Relaxed point defects in LaCN2F (Cmcm)

Each is one defect in a periodic cell, named by the atoms that it adds and removes. Nearby atoms may have rearranged, and its site needn't be the most stable one. Unless it was free, the lattice is the bulk crystal's, which may come from another functional.

One interstitial C atom (C17F16La16N32, charge +4), loosely relaxed in r2SCAN:
81
Lattice="7.7532 0 -7.8401 7.7532 0 7.8401 7.7532 -8.7359 0" pbc="T T T"
F 13.666 -8.125 -5.884
F 10.823 -3.63 -5.882
La 9.693 -1.34 -5.865
N 9.687 -5.305 -4.722
N 13.4 -5.528 -4.393
N 7.744 -1.193 -4.3
N 11.643 -1.194 -4.3
C 13.446 -4.376 -3.974
C 7.693 -0.014 -3.948
C 11.572 -8.699 -3.831
C 9.689 -4.399 -3.79
N 15.426 -7.572 -3.615
N 13.505 -3.222 -3.561
N 11.52 -7.561 -3.38
N 9.693 -3.444 -3.119
La 17.446 -6.853 -2.204
F 15.491 -5.122 -2.057
La 15.455 -2.395 -2.072
F 9.694 -0.738 -2.051
La 13.57 -6.723 -1.951
F 5.812 -0.738 -1.959
F 13.573 -0.739 -1.958
F 7.734 -5.11 -1.864
F 11.651 -5.109 -1.864
La 7.696 -2.405 -1.849
La 11.688 -2.404 -1.847
La 9.693 -6.844 -1.706
N 17.445 -3.449 -0.813
N 15.615 -7.567 -0.538
N 19.276 -7.565 -0.536
N 5.737 -3.22 -0.359
N 13.647 -3.222 -0.358
N 7.684 -7.572 -0.303
N 11.701 -7.573 -0.304
N 9.692 -3.134 -0.344
C 15.564 -8.708 -0.095
C 19.327 -8.706 -0.094
C 17.442 -4.4 -0.136
C 9.692 -4.295 0.038
C 3.924 -0.014 0.032
C 15.461 -0.013 0.033
C 5.683 -4.375 0.053
C 13.701 -4.377 0.053
N 9.692 -5.453 0.444
N 3.87 -1.192 0.385
N 15.515 -1.191 0.386
N 7.739 -1.081 0.423
N 11.645 -1.08 0.423
N 5.644 -5.528 0.469
N 13.74 -5.53 0.469
N 17.44 -5.304 0.797
F 13.467 -8.127 1.956
F 17.445 -8.084 1.952
F 9.693 -7.787 1.969
La 15.358 -6.795 1.954
La 19.531 -6.789 1.956
La 7.73 -6.135 1.957
La 11.653 -6.134 1.953
C 17.441 -4.595 1.957
F 7.706 -3.603 1.956
F 11.679 -3.603 1.956
F 16.309 -3.628 1.958
La 5.857 -1.905 1.956
La 9.693 -1.927 1.958
La 13.527 -1.903 1.955
N 13.737 -5.528 3.446
N 9.692 -5.455 3.477
N 7.741 -1.069 3.485
N 11.643 -1.07 3.485
C 13.692 -4.376 3.864
C 9.692 -4.295 3.879
C 3.94 -0.014 3.892
C 15.566 -8.699 4.01
N 11.713 -7.573 4.225
N 13.633 -3.222 4.277
N 9.692 -3.133 4.258
N 15.617 -7.561 4.461
F 11.646 -5.121 5.782
La 11.682 -2.393 5.767
La 13.567 -6.724 5.886
F 9.693 -0.74 5.958

N in place of one F atom (C16F15La16N33, charge -1, atomic moments summing to 0.6 μB), loosely relaxed in r2SCAN:
80
Lattice="7.7532 0 -7.8401 7.7532 0 7.8401 7.7532 -8.7359 0" pbc="T T T"
F 13.493 -8.054 -5.883
La 11.611 -6.344 -5.889
F 11.606 -3.67 -5.884
La 9.703 -1.914 -5.888
N 7.754 -1.133 -4.35
N 9.689 -5.515 -4.326
N 13.499 -5.546 -4.304
N 11.657 -1.177 -4.317
C 15.507 -8.71 -3.949
C 9.689 -4.359 -3.924
C 13.544 -4.392 -3.895
C 11.658 -0.023 -3.909
N 11.605 -7.604 -3.497
N 15.507 -7.558 -3.535
N 9.689 -3.202 -3.522
N 13.578 -3.246 -3.463
La 13.574 -6.798 -1.97
La 17.442 -6.797 -1.97
F 7.753 -5.084 -1.962
F 11.629 -5.086 -1.964
F 15.508 -5.084 -1.966
La 7.746 -2.413 -1.974
La 11.64 -2.436 -1.957
F 5.824 -0.712 -1.984
F 9.684 -0.717 -1.984
La 9.689 -6.803 -1.948
La 15.499 -2.415 -1.944
F 13.578 -0.711 -1.942
N 5.826 -3.246 -0.458
N 9.681 -3.246 -0.46
N 7.754 -7.556 -0.389
N 11.657 -7.603 -0.424
N 15.507 -7.56 -0.435
N 19.356 -7.603 -0.424
N 13.572 -3.2 -0.399
N 17.442 -3.2 -0.4
C 7.754 -8.709 0.024
C 15.507 -8.717 -0.029
C 5.791 -4.393 -0.031
C 9.715 -4.393 -0.032
C 13.571 -4.359 -0.001
C 17.442 -4.359 -0.001
C 3.907 -0.023 -0.017
C 11.599 -0.023 -0.017
N 5.745 -5.549 0.372
N 9.76 -5.549 0.372
N 13.57 -5.516 0.397
N 17.443 -5.516 0.397
N 3.904 -1.178 0.387
N 11.602 -1.178 0.387
N 7.753 -1.136 0.372
N 15.508 -1.132 0.423
F 9.768 -8.053 1.957
F 13.595 -7.954 1.958
F 17.415 -7.953 1.957
La 11.646 -6.339 1.954
La 15.504 -6.304 1.951
La 7.753 -6.158 1.954
N 7.754 -3.676 1.956
F 11.652 -3.671 1.957
F 15.507 -3.643 1.957
La 5.882 -2.041 1.955
La 9.629 -2.04 1.956
La 13.554 -1.917 1.952
N 9.76 -5.547 3.537
N 13.57 -5.515 3.513
N 11.602 -1.176 3.524
N 7.754 -1.135 3.542
C 15.507 -8.717 3.943
C 9.715 -4.392 3.945
C 13.571 -4.359 3.915
C 11.601 -0.023 3.932
N 11.655 -7.604 4.342
N 13.571 -3.202 4.318
N 15.507 -7.56 4.351
N 9.682 -3.247 4.378
La 13.569 -6.803 5.892
F 11.63 -5.084 5.877
La 11.634 -2.436 5.88
F 9.682 -0.715 5.898
